Relaxed surfaces of GaO2H (Pmn21)

Miller indices refer to the conventional cell with roughly a = 3.0 Å, b = 4.3 Å, c = 4.9 Å. A slab's termination, or an adsorbate's site, needn't be the most stable one. Unless it was free, the lattice is the bulk crystal's, which may come from another functional.

A (010) slab (12 Ga, 12 H and 24 O atoms), relaxed in r2SCAN:
48
Lattice="5.7278 0 0 2.6727 5.066 0 0 0 28.6149" pbc="T T F"
H 2.311 1.387 6.959
H 6.503 3.915 6.954
O 1.797 1.077 7.709
O 5.995 3.609 7.71
Ga 6.986 2.479 9.043
Ga 5.459 5.012 9.043
O 2.739 1.645 9.95
O 5.577 1.629 9.88
O 4.049 4.162 9.88
O 6.94 4.178 9.949
Ga 4.191 2.52 10.857
Ga 8.391 5.053 10.857
H 2.021 1.211 11.316
H 6.221 3.744 11.316
O 1.493 0.893 12.106
O 4.357 0.893 12.092
O 2.829 3.426 12.092
O 5.693 3.426 12.106
H 4.878 1.208 12.895
H 3.351 3.741 12.895
Ga 1.331 2.523 13.324
Ga 5.531 5.056 13.324
O 5.601 1.643 14.25
O 4.073 4.176 14.25
O 2.737 1.644 14.308
O 6.937 4.176 14.308
Ga 4.195 2.523 15.234
Ga 2.668 5.056 15.234
H 2.012 1.208 15.663
H 6.214 3.738 15.663
O 1.49 0.892 16.465
O 4.358 0.894 16.453
O 2.83 3.426 16.452
O 5.69 3.424 16.465
H 4.883 1.21 17.243
H 3.355 3.743 17.242
Ga 7.053 2.519 17.705
Ga 5.526 5.052 17.697
O 5.611 1.649 18.623
O 4.08 4.181 18.621
O 2.714 1.627 18.671
O 6.912 4.163 18.671
Ga 4.122 2.477 19.516
Ga 8.321 5.013 19.516
O 4.74 1.124 20.846
O 3.085 3.58 20.83
H 4.047 0.706 21.365
H 3.526 3.846 21.64

A (001) slab (12 Ga, 12 H and 24 O atoms), relaxed in r2SCAN with the first 16 atoms held:
48
Lattice="5.2571 0 0 1.9284 4.8906 0 0 0 27.6477" pbc="T T F"
O 0.024 0.017 11.875
O 3.617 2.462 11.875
Ga 3.629 0.681 12.624
Ga 1.964 3.126 12.624
H 1.12 0.762 12.714
H 4.712 3.207 12.714
O 1.79 1.219 13.32
O 5.383 3.664 13.32
O 4.4 1.206 14.327
O 2.736 3.651 14.327
Ga 0.796 0.542 15.077
Ga 4.389 2.987 15.077
H 3.305 0.461 15.167
H 1.641 2.906 15.167
O 2.635 0.004 15.773
O 0.97 2.449 15.773
O 3.319 2.259 6.942
O 6.912 4.704 6.942
H 0.516 0.351 7.151
H 4.109 2.796 7.151
Ga 3.484 0.582 7.949
Ga 1.82 3.028 7.949
O 1.684 1.146 8.428
O 5.276 3.591 8.428
O 4.362 1.18 9.513
O 2.698 3.625 9.513
Ga 0.828 0.563 10.089
Ga 4.421 3.009 10.089
H 3.325 0.474 10.347
H 1.66 2.919 10.347
O 2.631 0.002 10.929
O 0.967 2.447 10.929
O 0.013 0.009 16.845
O 3.606 2.454 16.845
Ga 3.558 0.632 17.519
H 0.991 0.674 17.52
Ga 1.893 3.078 17.519
H 4.584 3.12 17.52
O 1.71 1.164 18.163
O 5.302 3.609 18.163
O 4.275 1.121 19.307
O 2.611 3.566 19.307
Ga 0.823 0.56 19.774
Ga 4.416 3.006 19.774
H 3.141 0.349 20.461
H 1.477 2.794 20.461
O 5.952 2.262 20.732
O 4.288 4.707 20.732
